Relaxed structures from a DFT study of Ar on Ir's site at the 1/2⟨110⟩ 60° dislocation in Ir (Fm-3m)

They can include metastable forms and reference structures, such as a clean host or a free molecule. Learned potentials proposed many of the starting structures, and made any amorphous part.

The defect in the dipole's cell (ArIr629), relaxed in PBEsol with the first 420 atoms held:
630
Lattice="41.2196 0 -0.6772 1.2199 26.5685 0.7014 0 0 8.1259" pbc="T T T"
Ir 34.02 0.874 -0.262
Ir 29.19 1.041 -0.292
Ir 24.336 1.26 -0.314
Ir 38.848 0.854 -0.192
Ir 35.643 3.057 -0.193
Ir 30.854 3.17 -0.224
Ir 26.027 3.374 -0.24
Ir 32.51 5.323 -0.163
Ir 27.737 5.492 -0.171
Ir 22.82 5.698 -0.175
Ir 40.429 3.069 -0.131
Ir 37.247 5.254 -0.142
Ir 24.94 7.872 -0.109
Ir 20.484 8.04 -0.073
Ir 26.536 10.019 -0.053
Ir 16.011 7.983 0.024
Ir 21.998 10.23 -0.01
Ir 23.564 12.403 0.025
Ir 17.475 10.246 0.074
Ir 19.005 12.484 0.07
Ir 25.146 14.57 0.064
Ir 15.953 14.682 0.139
Ir 20.551 14.695 0.09
Ir 22.118 16.889 0.12
Ir 12.946 10.178 0.213
Ir 14.444 12.432 0.158
Ir 11.351 14.57 0.23
Ir 23.715 19.074 0.159
Ir 25.382 21.24 0.206
Ir 11.497 7.925 0.259
Ir 9.859 12.287 0.304
Ir 27.056 23.379 0.269
Ir 28.732 25.497 0.338
Ir 23.893 25.694 0.313
Ir 8.376 9.992 0.387
Ir 5.27 12.09 0.448
Ir 6.76 14.384 0.36
Ir 2.274 7.549 0.544
Ir 6.922 7.704 0.468
Ir 3.773 9.811 0.503
Ir 2.463 0.949 0.604
Ir 3.997 3.19 0.607
Ir 0.762 5.301 0.563
Ir 5.506 5.436 0.586
Ir 7.292 1.122 0.678
Ir 8.803 3.365 0.669
Ir 10.305 5.602 0.677
Ir 12.145 1.304 0.775
Ir 17.028 1.386 0.948
Ir 13.699 3.519 0.879
Ir 21.9 1.357 1.022
Ir 18.641 3.585 1.041
Ir 36.431 0.846 1.119
Ir 31.609 0.943 1.074
Ir 26.766 1.15 1.052
Ir 33.252 3.097 1.143
Ir 28.447 3.265 1.122
Ir 23.597 3.489 1.104
Ir 15.245 5.711 1.092
Ir 38.034 3.048 1.187
Ir 34.88 5.274 1.2
Ir 39.614 5.263 1.228
Ir 30.131 5.398 1.186
Ir 25.317 5.599 1.183
Ir 20.22 5.746 1.175
Ir 27.206 7.746 1.238
Ir 18.258 8.008 1.315
Ir 22.705 7.995 1.259
Ir 24.265 10.141 1.319
Ir 2.131 25.277 1.271
Ir 19.733 10.259 1.379
Ir 21.284 12.469 1.398
Ir 22.851 14.649 1.43
Ir 5.482 23.209 1.39
Ir 6.988 25.452 1.382
Ir 13.752 7.978 1.495
Ir 15.216 10.219 1.49
Ir 16.726 12.467 1.462
Ir 13.652 14.636 1.533
Ir 18.251 14.704 1.465
Ir 24.428 16.827 1.468
Ir 15.171 16.891 1.512
Ir 19.802 16.921 1.481
Ir 12.038 19.034 1.535
Ir 16.707 19.131 1.51
Ir 21.382 19.122 1.511
Ir 8.789 21.141 1.481
Ir 13.537 21.285 1.504
Ir 18.272 21.353 1.531
Ir 10.291 23.387 1.456
Ir 15.081 23.522 1.514
Ir 11.82 25.629 1.454
Ir 12.154 12.372 1.579
Ir 9.054 14.484 1.645
Ir 10.546 16.768 1.584
Ir 7.398 18.868 1.626
Ir 23.007 21.306 1.554
Ir 24.653 23.467 1.613
Ir 19.867 23.557 1.579
Ir 16.652 25.742 1.564
Ir 21.483 25.749 1.647
Ir 9.222 7.81 1.74
Ir 10.664 10.097 1.656
Ir 7.565 12.187 1.735
Ir 5.95 16.577 1.71
Ir 26.309 25.604 1.682
Ir 6.079 9.893 1.807
Ir 0.049 0.886 1.904
Ir 1.602 3.119 1.934
Ir 3.131 5.362 1.928
Ir 4.603 7.618 1.871
Ir 4.875 1.031 1.997
Ir 6.399 3.274 1.99
Ir 7.892 5.521 1.958
Ir 9.719 1.218 2.072
Ir 11.224 3.461 2.081
Ir 14.583 1.353 2.225
Ir 19.468 1.397 2.347
Ir 16.165 3.555 2.34
Ir 12.782 5.647 2.277
Ir 34.02 0.874 2.447
Ir 29.19 1.041 2.416
Ir 24.336 1.26 2.395
Ir 21.138 3.581 2.435
Ir 38.848 0.854 2.517
Ir 35.643 3.057 2.515
Ir 30.854 3.17 2.485
Ir 26.027 3.374 2.469
Ir 32.51 5.323 2.546
Ir 27.737 5.492 2.538
Ir 17.706 5.741 2.507
Ir 22.82 5.698 2.534
Ir 40.429 3.069 2.577
Ir 37.247 5.254 2.567
Ir 24.94 7.872 2.6
Ir 20.484 8.04 2.636
Ir 16.011 7.983 2.732
Ir 26.536 10.019 2.656
Ir 21.998 10.23 2.698
Ir 23.564 12.403 2.733
Ir 4.559 25.355 2.693
Ir 17.475 10.246 2.783
Ir 19.005 12.484 2.778
Ir 25.146 14.57 2.772
Ir 15.953 14.682 2.848
Ir 20.551 14.695 2.799
Ir 17.486 16.921 2.847
Ir 22.118 16.889 2.828
Ir 6.395 21.055 2.807
Ir 11.166 21.22 2.848
Ir 7.888 23.301 2.78
Ir 12.688 23.464 2.837
Ir 9.407 25.544 2.772
Ir 12.946 10.178 2.922
Ir 14.444 12.432 2.867
Ir 11.351 14.57 2.938
Ir 12.857 16.839 2.896
Ir 9.711 18.96 2.923
Ir 14.371 19.093 2.871
Ir 19.045 19.142 2.863
Ir 23.715 19.074 2.867
Ir 25.382 21.24 2.915
Ir 15.905 21.333 2.87
Ir 20.639 21.343 2.898
Ir 17.475 23.554 2.904
Ir 14.233 25.7 2.857
Ir 11.497 7.925 2.968
Ir 9.859 12.287 3.013
Ir 8.244 16.68 2.993
Ir 27.056 23.379 2.977
Ir 22.258 23.529 2.953
Ir 28.732 25.497 3.046
Ir 23.893 25.694 3.022
Ir 19.07 25.762 2.969
Ir 8.376 9.992 3.096
Ir 6.76 14.384 3.069
Ir 6.922 7.704 3.177
Ir 3.773 9.811 3.212
Ir 5.27 12.09 3.156
Ir 2.463 0.949 3.312
Ir 3.997 3.19 3.316
Ir 0.762 5.301 3.272
Ir 5.506 5.436 3.295
Ir 2.274 7.549 3.253
Ir 7.292 1.122 3.386
Ir 8.803 3.365 3.377
Ir 10.305 5.602 3.386
Ir 12.145 1.304 3.484
Ir 13.699 3.519 3.587
Ir 17.028 1.386 3.657
Ir 21.9 1.357 3.731
Ir 18.641 3.585 3.749
Ir 36.431 0.846 3.828
Ir 31.609 0.943 3.783
Ir 26.766 1.15 3.761
Ir 28.447 3.265 3.831
Ir 23.597 3.489 3.813
Ir 15.245 5.711 3.801
Ir 38.034 3.048 3.895
Ir 33.252 3.097 3.852
Ir 34.88 5.274 3.908
Ir 39.614 5.263 3.937
Ir 30.131 5.398 3.894
Ir 25.317 5.599 3.892
Ir 20.22 5.746 3.883
Ir 27.206 7.746 3.947
Ir 18.258 8.008 4.023
Ir 22.705 7.995 3.968
Ir 24.265 10.141 4.028
Ir 2.131 25.277 3.98
Ir 19.733 10.259 4.088
Ir 21.284 12.469 4.106
Ir 22.851 14.649 4.139
Ir 5.482 23.209 4.098
Ir 6.988 25.452 4.091
Ir 13.752 7.978 4.203
Ir 15.216 10.219 4.199
Ir 16.726 12.467 4.17
Ir 13.652 14.636 4.241
Ir 18.251 14.704 4.174
Ir 24.428 16.827 4.177
Ir 15.171 16.891 4.221
Ir 19.802 16.921 4.19
Ir 12.038 19.034 4.244
Ir 16.707 19.132 4.218
Ir 21.382 19.122 4.219
Ir 8.789 21.141 4.19
Ir 13.537 21.285 4.213
Ir 18.272 21.353 4.239
Ir 10.291 23.387 4.164
Ir 15.081 23.522 4.222
Ir 11.82 25.629 4.163
Ir 12.154 12.372 4.288
Ir 10.546 16.768 4.292
Ir 7.398 18.868 4.335
Ir 23.007 21.306 4.263
Ir 24.653 23.467 4.322
Ir 19.867 23.557 4.287
Ir 16.652 25.742 4.273
Ir 9.222 7.81 4.449
Ir 10.664 10.097 4.365
Ir 7.565 12.187 4.444
Ir 9.054 14.484 4.353
Ir 5.95 16.577 4.419
Ir 26.309 25.604 4.39
Ir 21.483 25.749 4.355
Ir 6.079 9.893 4.516
Ir 0.049 0.886 4.613
Ir 1.602 3.119 4.642
Ir 3.131 5.362 4.637
Ir 4.603 7.618 4.579
Ir 4.875 1.031 4.705
Ir 6.399 3.274 4.699
Ir 7.892 5.521 4.667
Ir 9.719 1.218 4.78
Ir 11.224 3.461 4.79
Ir 14.583 1.353 4.933
Ir 16.165 3.555 5.048
Ir 12.782 5.647 4.985
Ir 29.19 1.041 5.125
Ir 24.336 1.26 5.103
Ir 19.468 1.397 5.056
Ir 21.138 3.581 5.144
Ir 34.02 0.874 5.156
Ir 38.848 0.854 5.226
Ir 35.643 3.057 5.224
Ir 30.854 3.17 5.194
Ir 26.027 3.374 5.178
Ir 27.737 5.492 5.246
Ir 17.706 5.741 5.216
Ir 22.82 5.698 5.243
Ir 40.429 3.069 5.286
Ir 32.51 5.323 5.254
Ir 37.247 5.254 5.275
Ir 24.94 7.872 5.308
Ir 20.484 8.04 5.344
Ir 16.011 7.983 5.441
Ir 26.536 10.019 5.365
Ir 21.998 10.23 5.407
Ir 23.564 12.403 5.442
Ir 4.559 25.355 5.402
Ir 17.475 10.246 5.492
Ir 19.005 12.484 5.487
Ir 25.146 14.57 5.481
Ir 20.551 14.695 5.508
Ir 22.118 16.889 5.537
Ir 6.395 21.055 5.516
Ir 7.888 23.301 5.489
Ir 12.688 23.464 5.546
Ir 9.407 25.544 5.481
Ir 12.946 10.178 5.63
Ir 14.444 12.432 5.576
Ir 11.351 14.57 5.647
Ir 15.953 14.682 5.556
Ir 12.857 16.839 5.605
Ir 17.486 16.921 5.556
Ir 9.711 18.96 5.631
Ir 14.371 19.093 5.58
Ir 19.045 19.142 5.572
Ir 23.715 19.074 5.576
Ir 11.166 21.22 5.557
Ir 25.382 21.24 5.623
Ir 15.905 21.333 5.579
Ir 20.639 21.343 5.607
Ir 17.475 23.554 5.613
Ir 14.233 25.7 5.565
Ir 11.497 7.925 5.676
Ir 9.859 12.287 5.722
Ir 8.244 16.68 5.702
Ir 27.056 23.379 5.686
Ir 22.258 23.529 5.662
Ir 23.893 25.694 5.73
Ir 19.07 25.762 5.678
Ir 8.376 9.992 5.804
Ir 6.76 14.384 5.778
Ir 28.732 25.497 5.755
Ir 6.922 7.704 5.885
Ir 3.773 9.811 5.921
Ir 5.27 12.09 5.865
Ir 2.463 0.949 6.021
Ir 3.997 3.19 6.024
Ir 0.762 5.301 5.981
Ir 5.506 5.436 6.003
Ir 2.274 7.549 5.961
Ir 7.292 1.122 6.095
Ir 8.803 3.365 6.086
Ir 10.305 5.602 6.094
Ir 12.145 1.304 6.192
Ir 13.699 3.519 6.296
Ir 17.028 1.386 6.366
Ir 21.9 1.357 6.439
Ir 36.431 0.846 6.537
Ir 31.609 0.943 6.492
Ir 26.766 1.15 6.47
Ir 28.447 3.265 6.539
Ir 23.597 3.489 6.521
Ir 18.641 3.585 6.458
Ir 15.245 5.711 6.509
Ir 38.034 3.048 6.604
Ir 33.252 3.097 6.561
Ir 34.88 5.274 6.617
Ir 39.614 5.263 6.645
Ir 30.131 5.398 6.603
Ir 25.317 5.599 6.6
Ir 20.22 5.746 6.592
Ir 27.206 7.746 6.655
Ir 18.258 8.008 6.732
Ir 22.705 7.995 6.677
Ir 24.265 10.141 6.737
Ir 2.131 25.277 6.689
Ir 19.733 10.259 6.796
Ir 21.284 12.469 6.815
Ir 22.851 14.649 6.848
Ir 5.482 23.209 6.807
Ir 6.988 25.452 6.799
Ir 13.752 7.978 6.912
Ir 15.216 10.219 6.908
Ir 16.726 12.467 6.879
Ir 18.251 14.704 6.882
Ir 24.428 16.827 6.886
Ir 15.171 16.891 6.929
Ir 19.802 16.921 6.899
Ir 16.707 19.132 6.927
Ir 21.382 19.122 6.928
Ir 8.789 21.141 6.899
Ir 13.537 21.285 6.922
Ir 18.272 21.353 6.948
Ir 10.291 23.387 6.873
Ir 15.081 23.522 6.931
Ir 11.82 25.629 6.871
Ir 12.154 12.372 6.997
Ir 13.652 14.636 6.95
Ir 10.546 16.768 7.001
Ir 7.398 18.868 7.043
Ir 12.038 19.034 6.952
Ir 23.007 21.306 6.971
Ir 24.653 23.467 7.03
Ir 19.867 23.557 6.996
Ir 16.652 25.742 6.982
Ir 10.664 10.097 7.074
Ir 9.054 14.484 7.062
Ir 5.95 16.577 7.128
Ir 26.309 25.604 7.099
Ir 21.483 25.749 7.064
Ir 9.222 7.81 7.158
Ir 6.079 9.893 7.224
Ir 7.565 12.187 7.153
Ir 0.049 0.886 7.322
Ir 3.131 5.362 7.346
Ir 4.603 7.618 7.288
Ir 4.875 1.031 7.414
Ir 1.602 3.119 7.351
Ir 6.399 3.274 7.407
Ir 7.892 5.521 7.376
Ir 9.719 1.218 7.489
Ir 11.224 3.461 7.498
Ir 14.583 1.353 7.642
Ir 12.782 5.647 7.694
Ir 19.468 1.397 7.765
Ir 16.165 3.555 7.757
Ir 21.138 3.581 7.852
Ir 17.706 5.741 7.925
Ir 4.559 25.355 8.11
Ir 6.395 21.055 8.225
Ir 7.888 23.301 8.198
Ir 9.407 25.544 8.19
Ir 12.857 16.839 8.313
Ir 17.486 16.921 8.265
Ir 9.711 18.96 8.34
Ir 14.371 19.093 8.289
Ir 19.045 19.142 8.28
Ir 11.166 21.22 8.266
Ir 15.905 21.333 8.287
Ir 20.639 21.343 8.316
Ir 12.688 23.464 8.254
Ir 17.475 23.554 8.321
Ir 14.233 25.7 8.274
Ir 8.244 16.68 8.411
Ir 22.258 23.529 8.371
Ir 19.07 25.762 8.387
Ir 34.147 7.495 -0.12
Ir 38.823 7.466 -0.117
Ir 29.5 7.638 -0.12
Ir 35.734 9.686 -0.087
Ir 40.367 9.7 -0.114
Ir 31.115 9.812 -0.074
Ir 37.293 11.889 -0.07
Ir 38.8 14.152 -0.056
Ir 40.339 16.381 -0.082
Ir 41.805 18.627 -0.058
Ir 32.686 11.963 -0.036
Ir 28.116 12.179 -0.007
Ir 34.247 14.091 -0.007
Ir 29.706 14.347 0.035
Ar 35.836 16.375 0.027
Ir 31.284 16.503 0.085
Ir 26.727 16.74 0.109
Ir 32.872 18.617 0.139
Ir 37.296 18.736 0.119
Ir 28.339 18.902 0.161
Ir 35.259 20.894 0.226
Ir 30.179 21.048 0.214
Ir 40.247 20.887 0.27
Ir 36.846 23.036 0.344
Ir 31.898 23.156 0.29
Ir 3.663 16.477 0.444
Ir 38.47 25.221 0.429
Ir 33.592 25.285 0.367
Ir 0.671 11.951 0.549
Ir 2.171 14.21 0.512
Ir 41.783 23.077 0.466
Ir 36.484 7.465 1.237
Ir 41.16 7.494 1.233
Ir 31.816 7.555 1.233
Ir 41.101 14.156 1.245
Ir 33.419 9.726 1.275
Ir 38.053 9.67 1.255
Ir 28.818 9.902 1.288
Ir 34.988 11.906 1.31
Ir 39.591 11.911 1.257
Ir 30.398 12.071 1.333
Ir 36.548 14.063 1.343
Ir 38.09 16.373 1.34
Ir 3.972 20.985 1.346
Ir 25.84 12.299 1.363
Ir 31.985 14.234 1.372
Ir 27.429 14.464 1.406
Ir 39.551 18.621 1.393
Ir 33.52 16.415 1.456
Ir 29.008 16.629 1.454
Ir 35.055 18.668 1.542
Ir 30.616 18.785 1.509
Ir 26.035 19.001 1.514
Ir 32.642 20.933 1.571
Ir 37.781 20.889 1.619
Ir 27.769 21.152 1.566
Ir 29.471 23.273 1.633
Ir 34.334 23.062 1.661
Ir 39.328 23.051 1.745
Ir 36.028 25.223 1.747
Ir 31.159 25.386 1.705
Ir 4.466 14.287 1.793
Ir 40.914 25.246 1.848
Ir 1.462 9.746 1.893
Ir 2.972 12.011 1.858
Ir 1.388 16.41 1.882
Ir 2.838 18.654 1.851
Ir 1.477 20.937 2.422
Ir 34.147 7.496 2.589
Ir 38.824 7.463 2.593
Ir 29.501 7.64 2.589
Ir 35.733 9.68 2.621
Ir 40.368 9.698 2.594
Ir 31.112 9.807 2.636
Ir 37.295 11.883 2.638
Ir 38.823 14.133 2.645
Ir 40.336 16.376 2.614
Ir 32.691 11.979 2.676
Ir 28.116 12.18 2.701
Ir 34.271 14.164 2.689
Ir 29.706 14.345 2.744
Ir 41.803 18.631 2.652
Ir 3.046 23.114 2.667
Ir 35.809 16.373 2.782
Ir 31.276 16.508 2.796
Ir 26.725 16.741 2.818
Ir 37.309 18.563 2.776
Ir 32.839 18.643 2.87
Ir 28.338 18.901 2.868
Ir 35.241 20.917 2.949
Ir 30.18 21.047 2.923
Ir 40.24 20.884 2.982
Ir 31.899 23.158 2.998
Ir 5.106 18.754 3.079
Ir 36.849 23.032 3.056
Ir 38.467 25.22 3.138
Ir 33.592 25.288 3.074
Ir 2.172 14.211 3.219
Ir 3.666 16.476 3.151
Ir 41.781 23.073 3.176
Ir 0.671 11.95 3.257
Ir 36.486 7.464 3.946
Ir 41.159 7.497 3.942
Ir 31.817 7.556 3.942
Ir 33.419 9.733 3.983
Ir 38.049 9.688 3.963
Ir 28.817 9.904 3.997
Ir 34.99 11.919 4.013
Ir 39.595 11.912 3.966
Ir 30.4 12.072 4.041
Ir 36.544 14.123 4.029
Ir 41.108 14.153 3.954
Ir 38.089 16.354 4.036
Ir 25.841 12.3 4.071
Ir 31.987 14.232 4.081
Ir 27.429 14.468 4.115
Ir 33.55 16.403 4.131
Ir 39.543 18.626 4.11
Ir 3.975 20.983 4.055
Ir 29.026 16.627 4.163
Ir 35.081 18.61 4.202
Ir 30.605 18.787 4.224
Ir 26.037 19 4.223
Ir 32.664 20.945 4.281
Ir 37.769 20.855 4.301
Ir 27.772 21.152 4.275
Ir 29.472 23.273 4.341
Ir 34.349 23.068 4.37
Ir 31.16 25.385 4.413
Ir 4.464 14.287 4.502
Ir 39.32 23.045 4.452
Ir 36.028 25.229 4.455
Ir 1.462 9.746 4.602
Ir 2.972 12.011 4.566
Ir 1.368 16.41 4.59
Ir 2.837 18.649 4.558
Ir 40.909 25.242 4.556
Ir 1.481 20.935 5.13
Ir 34.147 7.496 5.297
Ir 38.823 7.464 5.299
Ir 29.501 7.64 5.297
Ir 35.733 9.682 5.329
Ir 40.367 9.7 5.303
Ir 31.112 9.807 5.342
Ir 37.298 11.877 5.338
Ir 38.829 14.121 5.348
Ir 40.349 16.372 5.33
Ir 32.692 11.977 5.381
Ir 28.116 12.18 5.41
Ir 34.27 14.165 5.434
Ir 35.831 16.346 5.393
Ir 41.8 18.628 5.362
Ir 3.049 23.113 5.376
Ir 29.705 14.345 5.454
Ir 31.283 16.506 5.51
Ir 26.725 16.74 5.526
Ir 37.302 18.563 5.539
Ir 32.851 18.643 5.562
Ir 28.335 18.901 5.58
Ir 30.179 21.048 5.631
Ir 35.212 20.909 5.654
Ir 40.242 20.882 5.691
Ir 31.898 23.159 5.707
Ir 5.105 18.754 5.787
Ir 36.829 23.029 5.756
Ir 38.462 25.217 5.846
Ir 33.593 25.287 5.786
Ir 2.172 14.21 5.929
Ir 3.663 16.475 5.859
Ir 41.785 23.074 5.883
Ir 0.671 11.951 5.967
Ir 36.484 7.464 6.653
Ir 41.16 7.495 6.651
Ir 31.815 7.554 6.651
Ir 33.419 9.726 6.689
Ir 38.052 9.672 6.674
Ir 28.818 9.902 6.707
Ir 34.99 11.907 6.717
Ir 39.592 11.909 6.679
Ir 30.397 12.071 6.749
Ir 36.56 14.05 6.701
Ir 41.102 14.157 6.669
Ir 38.121 16.339 6.699
Ir 25.84 12.299 6.779
Ir 31.983 14.231 6.791
Ir 27.429 14.464 6.822
Ir 33.534 16.395 6.82
Ir 39.542 18.615 6.824
Ir 3.976 20.984 6.765
Ir 29.008 16.63 6.871
Ir 35.086 18.65 6.885
Ir 30.616 18.787 6.931
Ir 26.034 19.001 6.932
Ir 32.638 20.934 6.992
Ir 37.795 20.902 6.982
Ir 27.77 21.152 6.984
Ir 29.472 23.274 7.05
Ir 34.335 23.06 7.085
Ir 31.159 25.386 7.122
Ir 4.465 14.287 7.21
Ir 39.335 23.054 7.164
Ir 36.026 25.223 7.164
Ir 1.461 9.746 7.31
Ir 2.972 12.011 7.275
Ir 1.388 16.41 7.298
Ir 2.839 18.652 7.264
Ir 40.914 25.247 7.263
Ir 1.484 20.936 7.84
Ir 3.049 23.115 8.084
Ir 5.105 18.755 8.496
